Relaxed structures from a DFT study of the reaction TaCl5 → TaCl4* + Cl* (dissociative adsorption) on bare Ru(0001)

They can include metastable forms and reference structures, such as a clean host or a free molecule. Learned potentials proposed many of the starting structures, and made any amorphous part.

A slab (Cl5Ru64Ta), relaxed in r2SCAN+rVV10 with the first 32 atoms held:
70
Lattice="10.788 0 0 -5.394 9.3427 0 0 0 25" pbc="T T F"
Ru 0 1.557 6
Ru 2.697 1.557 6
Ru 5.394 1.557 6
Ru 8.091 1.557 6
Ru -1.348 3.893 6
Ru 1.349 3.893 6
Ru 4.046 3.893 6
Ru 6.743 3.893 6
Ru -2.697 6.229 6
Ru 0 6.229 6
Ru 2.697 6.229 6
Ru 5.394 6.229 6
Ru -4.045 8.564 6
Ru -1.348 8.564 6
Ru 1.349 8.564 6
Ru 4.046 8.564 6
Ru 1.349 0.779 8.126
Ru 4.045 0.779 8.126
Ru 6.743 0.779 8.126
Ru 9.44 0.779 8.126
Ru 0 3.114 8.126
Ru 2.697 3.114 8.126
Ru 5.394 3.114 8.126
Ru 8.091 3.114 8.126
Ru -1.348 5.45 8.126
Ru 1.349 5.45 8.126
Ru 4.046 5.45 8.126
Ru 6.743 5.45 8.126
Ru -2.697 7.786 8.126
Ru 0 7.786 8.126
Ru 2.697 7.786 8.126
Ru 5.394 7.786 8.126
Ru 1.346 3.873 10.195
Ru 2.713 6.241 10.195
Ru -0.01 1.55 10.251
Ru 2.705 1.561 10.266
Ru 5.392 1.557 10.252
Ru 8.086 1.56 10.265
Ru -1.351 3.898 10.278
Ru 4.049 3.891 10.27
Ru 6.742 3.894 10.252
Ru -2.689 6.232 10.259
Ru -0.007 6.233 10.261
Ru 5.395 6.22 10.266
Ru -4.042 8.562 10.273
Ru -1.347 8.556 10.26
Ru 1.343 8.563 10.278
Ru 4.047 8.577 10.251
Ru 1.373 5.435 12.225
Ru 1.347 0.743 12.288
Ru 4.024 0.791 12.292
Ru 6.753 0.814 12.301
Ru 9.428 0.785 12.297
Ru 0.012 3.092 12.314
Ru 2.669 3.132 12.326
Ru 5.412 3.104 12.306
Ru 8.066 3.088 12.301
Ru 4.017 5.465 12.326
Ru 6.72 5.462 12.292
Ru -2.734 7.807 12.304
Ru 2.722 7.786 12.313
Ru 5.425 7.805 12.288
Ru -1.407 5.425 12.409
Ru -0.008 7.849 12.409
Cl 1.247 3.368 14.469
Ta 0.536 5.918 14.513
Cl 3.101 6.575 14.469
Cl -1.723 5.214 14.813
Cl 0.019 8.226 14.814
Cl 1.025 5.638 16.806

A slab (Cl5Ru64Ta), relaxed in r2SCAN+rVV10 with the first 32 atoms held:
70
Lattice="10.788 0 0 -5.394 9.3427 0 0 0 25" pbc="T T F"
Ru 0 1.557 6
Ru 2.697 1.557 6
Ru 5.394 1.557 6
Ru 8.091 1.557 6
Ru -1.348 3.893 6
Ru 1.348 3.893 6
Ru 4.045 3.893 6
Ru 6.743 3.893 6
Ru -2.697 6.228 6
Ru 0 6.228 6
Ru 2.697 6.228 6
Ru 5.394 6.228 6
Ru -4.045 8.564 6
Ru -1.348 8.564 6
Ru 1.348 8.564 6
Ru 4.045 8.564 6
Ru 1.348 0.779 8.126
Ru 4.045 0.779 8.126
Ru 6.743 0.779 8.126
Ru 9.44 0.779 8.126
Ru 0 3.114 8.126
Ru 2.697 3.114 8.126
Ru 5.394 3.114 8.126
Ru 8.091 3.114 8.126
Ru -1.348 5.45 8.126
Ru 1.348 5.45 8.126
Ru 4.045 5.45 8.126
Ru 6.743 5.45 8.126
Ru -2.697 7.786 8.126
Ru 0 7.786 8.126
Ru 2.697 7.786 8.126
Ru 5.394 7.786 8.126
Ru 8.082 1.555 10.248
Ru 4.036 3.873 10.24
Ru 6.737 3.895 10.249
Ru -0.007 6.227 10.25
Ru 2.675 6.234 10.242
Ru 5.419 6.246 10.185
Ru 4.043 8.563 10.249
Ru 0.002 1.561 10.252
Ru 2.689 1.556 10.25
Ru 5.389 1.555 10.259
Ru -1.348 3.897 10.252
Ru 1.353 3.898 10.277
Ru -2.697 6.228 10.273
Ru -4.049 8.567 10.274
Ru -1.35 8.566 10.275
Ru 1.342 8.565 10.26
Ru 4.044 5.453 12.21
Ru 4.043 0.745 12.298
Ru 1.335 0.764 12.295
Ru 6.733 0.777 12.293
Ru 9.437 0.816 12.29
Ru -0.035 3.099 12.289
Ru 5.438 3.114 12.323
Ru 8.117 3.099 12.29
Ru 6.735 5.421 12.326
Ru -1.373 5.451 12.294
Ru -2.683 7.798 12.304
Ru -0.034 7.805 12.298
Ru 2.716 7.831 12.325
Ru 5.361 7.799 12.325
Ru 2.671 3.081 12.407
Ru 1.302 5.451 12.411
Cl 5.773 4.357 14.468
Ta 3.252 5.01 14.533
Cl 3.957 7.511 14.473
Cl 2.716 2.703 14.812
Cl 0.985 5.693 14.812
Cl 3.726 5.273 16.833

A slab (Cl5Ru64Ta), relaxed in r2SCAN+rVV10 with the first 32 atoms held:
70
Lattice="10.788 0 0 -5.394 9.3427 0 0 0 25" pbc="T T F"
Ru 0 1.557 6
Ru 2.697 1.557 6
Ru 5.394 1.557 6
Ru 8.091 1.557 6
Ru -1.348 3.893 6
Ru 1.349 3.893 6
Ru 4.046 3.893 6
Ru 6.743 3.893 6
Ru -2.697 6.229 6
Ru 0 6.229 6
Ru 2.697 6.229 6
Ru 5.394 6.229 6
Ru -4.045 8.564 6
Ru -1.348 8.564 6
Ru 1.349 8.564 6
Ru 4.046 8.564 6
Ru 1.349 0.779 8.126
Ru 4.045 0.779 8.126
Ru 6.743 0.779 8.126
Ru 9.44 0.779 8.126
Ru 0 3.114 8.126
Ru 2.697 3.114 8.126
Ru 5.394 3.114 8.126
Ru 8.091 3.114 8.126
Ru -1.348 5.45 8.126
Ru 1.349 5.45 8.126
Ru 4.046 5.45 8.126
Ru 6.743 5.45 8.126
Ru -2.697 7.786 8.126
Ru 0 7.786 8.126
Ru 2.697 7.786 8.126
Ru 5.394 7.786 8.126
Ru 4.046 3.888 10.243
Ru -0.011 6.227 10.246
Ru 2.691 6.237 10.249
Ru 5.4 6.231 10.25
Ru -4.057 8.571 10.244
Ru 1.358 8.572 10.204
Ru 2.697 1.546 10.269
Ru 0.003 1.561 10.265
Ru 5.385 1.551 10.263
Ru 8.087 1.565 10.259
Ru -1.354 3.888 10.254
Ru 1.34 3.89 10.251
Ru 6.734 3.898 10.261
Ru -2.692 6.225 10.275
Ru -1.35 8.565 10.26
Ru 4.044 8.557 10.258
Ru 1.297 0.788 12.296
Ru 6.763 0.782 12.291
Ru 9.433 0.775 12.297
Ru -0.03 3.075 12.292
Ru 2.676 3.128 12.302
Ru 5.431 3.112 12.292
Ru 8.069 3.099 12.295
Ru 4.041 5.447 12.313
Ru 6.723 5.417 12.291
Ru 1.369 5.459 12.299
Ru -2.774 7.772 12.347
Ru 0.044 7.79 12.326
Ru 2.68 7.822 12.296
Ru 5.358 7.811 12.285
Ru 4.05 0.8 12.369
Ru -1.36 5.423 12.365
Cl 2.703 4.664 14.237
Ta -0.865 7.794 14.532
Cl -3.327 7.773 14.71
Cl 4.235 0.852 14.831
Cl -1.13 5.39 14.829
Cl 0.95 7.8 15.943

A slab (Cl5Ru64Ta), relaxed in r2SCAN+rVV10 with the first 32 atoms held:
70
Lattice="10.788 0 0 -5.394 9.3427 0 0 0 25" pbc="T T F"
Ru 0 1.557 6
Ru 2.697 1.557 6
Ru 5.394 1.557 6
Ru 8.091 1.557 6
Ru -1.348 3.893 6
Ru 1.349 3.893 6
Ru 4.046 3.893 6
Ru 6.743 3.893 6
Ru -2.697 6.229 6
Ru 0 6.229 6
Ru 2.697 6.229 6
Ru 5.394 6.229 6
Ru -4.045 8.564 6
Ru -1.348 8.564 6
Ru 1.349 8.564 6
Ru 4.046 8.564 6
Ru 1.349 0.779 8.126
Ru 4.045 0.779 8.126
Ru 6.743 0.779 8.126
Ru 9.44 0.779 8.126
Ru 0 3.114 8.126
Ru 2.697 3.114 8.126
Ru 5.394 3.114 8.126
Ru 8.091 3.114 8.126
Ru -1.348 5.45 8.126
Ru 1.349 5.45 8.126
Ru 4.046 5.45 8.126
Ru 6.743 5.45 8.126
Ru -2.697 7.786 8.126
Ru 0 7.786 8.126
Ru 2.697 7.786 8.126
Ru 5.394 7.786 8.126
Ru 0.009 1.556 10.247
Ru 5.39 1.553 10.24
Ru 8.082 1.558 10.246
Ru -1.349 3.89 10.236
Ru 2.681 6.235 10.204
Ru 5.396 6.233 10.234
Ru 2.698 1.562 10.259
Ru 1.358 3.89 10.266
Ru 4.045 3.89 10.257
Ru 6.732 3.9 10.281
Ru -2.692 6.234 10.262
Ru -0.011 6.236 10.26
Ru -4.048 8.567 10.262
Ru -1.353 8.572 10.268
Ru 1.348 8.571 10.261
Ru 4.046 8.559 10.26
Ru 4.041 0.744 12.302
Ru 6.741 0.741 12.287
Ru 9.438 0.745 12.284
Ru 1.347 0.754 12.293
Ru -0.014 3.118 12.298
Ru 8.119 3.117 12.299
Ru -1.34 5.448 12.313
Ru 1.364 5.493 12.281
Ru 4.014 5.505 12.326
Ru -2.685 7.817 12.293
Ru 0.007 7.801 12.296
Ru 2.699 7.785 12.298
Ru 5.37 7.813 12.301
Ru 2.671 3.099 12.369
Ru 5.431 3.059 12.355
Ru 6.734 5.489 12.351
Cl -1.31 3.882 14.242
Ta 4.411 4.741 14.542
Cl 5.667 2.646 14.74
Cl 2.48 3.286 14.823
Cl 6.596 5.78 14.812
Cl 3.475 6.298 15.951

A slab (Cl5Ru64Ta), relaxed in r2SCAN+rVV10 with the first 32 atoms held:
70
Lattice="10.788 0 0 -5.394 9.3427 0 0 0 25" pbc="T T F"
Ru 0 1.557 6
Ru 2.697 1.557 6
Ru 5.394 1.557 6
Ru 8.091 1.557 6
Ru -1.348 3.893 6
Ru 1.349 3.893 6
Ru 4.046 3.893 6
Ru 6.743 3.893 6
Ru -2.697 6.229 6
Ru 0 6.229 6
Ru 2.697 6.229 6
Ru 5.394 6.229 6
Ru -4.045 8.564 6
Ru -1.348 8.564 6
Ru 1.349 8.564 6
Ru 4.046 8.564 6
Ru 1.349 0.779 8.126
Ru 4.045 0.779 8.126
Ru 6.743 0.779 8.126
Ru 9.44 0.779 8.126
Ru 0 3.114 8.126
Ru 2.697 3.114 8.126
Ru 5.394 3.114 8.126
Ru 8.091 3.114 8.126
Ru -1.348 5.45 8.126
Ru 1.349 5.45 8.126
Ru 4.046 5.45 8.126
Ru 6.743 5.45 8.126
Ru -2.697 7.786 8.126
Ru 0 7.786 8.126
Ru 2.697 7.786 8.126
Ru 5.394 7.786 8.126
Ru 5.39 1.558 10.235
Ru 1.343 3.886 10.237
Ru -2.696 6.234 10.247
Ru 2.692 6.221 10.206
Ru 4.047 8.571 10.234
Ru 8.091 1.548 10.27
Ru -0.005 1.565 10.258
Ru 2.704 1.552 10.273
Ru -1.361 3.891 10.264
Ru 4.054 3.888 10.266
Ru 6.741 3.891 10.251
Ru 0.004 6.241 10.265
Ru 5.39 6.237 10.255
Ru -4.047 8.56 10.26
Ru -1.346 8.564 10.262
Ru 1.346 8.569 10.254
Ru 1.367 0.748 12.282
Ru 4.018 0.784 12.296
Ru 0.002 3.132 12.309
Ru 2.702 3.115 12.324
Ru 5.38 3.139 12.283
Ru 8.087 3.154 12.291
Ru 1.364 5.429 12.297
Ru -1.392 5.457 12.283
Ru 4.069 5.477 12.287
Ru 6.742 5.454 12.3
Ru -2.719 7.794 12.296
Ru 2.73 7.75 12.319
Ru 5.402 7.76 12.3
Ru 6.716 0.846 12.357
Ru 9.458 0.782 12.364
Ru -0.03 7.775 12.371
Cl 1.345 3.878 14.242
Ta 2.28 8.528 14.531
Cl 6.458 1.325 14.723
Cl 9.624 0.615 14.828
Cl 0.054 7.592 14.835
Cl 3.183 6.945 15.933

A slab (Cl5Ru64Ta), relaxed in r2SCAN+rVV10 with the first 32 atoms held:
70
Lattice="10.788 0 0 -5.394 9.3427 0 0 0 25" pbc="T T F"
Ru 0 1.557 6
Ru 2.697 1.557 6
Ru 5.394 1.557 6
Ru 8.091 1.557 6
Ru -1.348 3.893 6
Ru 1.348 3.893 6
Ru 4.045 3.893 6
Ru 6.743 3.893 6
Ru -2.697 6.228 6
Ru 0 6.228 6
Ru 2.697 6.228 6
Ru 5.394 6.228 6
Ru -4.045 8.564 6
Ru -1.348 8.564 6
Ru 1.348 8.564 6
Ru 4.045 8.564 6
Ru 1.348 0.779 8.126
Ru 4.045 0.779 8.126
Ru 6.743 0.779 8.126
Ru 9.44 0.779 8.126
Ru 0 3.114 8.126
Ru 2.697 3.114 8.126
Ru 5.394 3.114 8.126
Ru 8.091 3.114 8.126
Ru -1.348 5.45 8.126
Ru 1.348 5.45 8.126
Ru 4.045 5.45 8.126
Ru 6.743 5.45 8.126
Ru -2.697 7.786 8.126
Ru 0 7.786 8.126
Ru 2.697 7.786 8.126
Ru 5.394 7.786 8.126
Ru 0.001 1.55 10.235
Ru -1.359 3.903 10.201
Ru 4.048 3.893 10.249
Ru 2.684 1.562 10.272
Ru 5.394 1.559 10.255
Ru 8.097 1.556 10.253
Ru 1.352 3.894 10.256
Ru 6.737 3.888 10.26
Ru -2.7 6.238 10.263
Ru 0.004 6.224 10.26
Ru 2.685 6.224 10.258
Ru 5.396 6.227 10.255
Ru -4.034 8.563 10.258
Ru -1.347 8.564 10.266
Ru 1.344 8.567 10.253
Ru 4.041 8.573 10.252
Ru 4.068 0.752 12.292
Ru 6.738 0.788 12.298
Ru 9.405 0.817 12.298
Ru -0.06 3.106 12.321
Ru 5.431 3.115 12.287
Ru 8.096 3.114 12.298
Ru 6.772 5.426 12.291
Ru -1.378 5.453 12.29
Ru 4.072 5.469 12.3
Ru -2.668 7.774 12.294
Ru -0.021 7.804 12.295
Ru 2.709 7.798 12.306
Ru 5.394 7.766 12.291
Ru 1.347 0.756 12.361
Ru 2.761 3.1 12.354
Ru 1.319 5.471 12.367
Cl 4.087 7.02 14.234
Ta 0.789 3.086 14.543
Cl 3.227 3.085 14.743
Cl 1.037 0.677 14.812
Cl 1.012 5.491 14.823
Cl -1.025 3.069 15.956
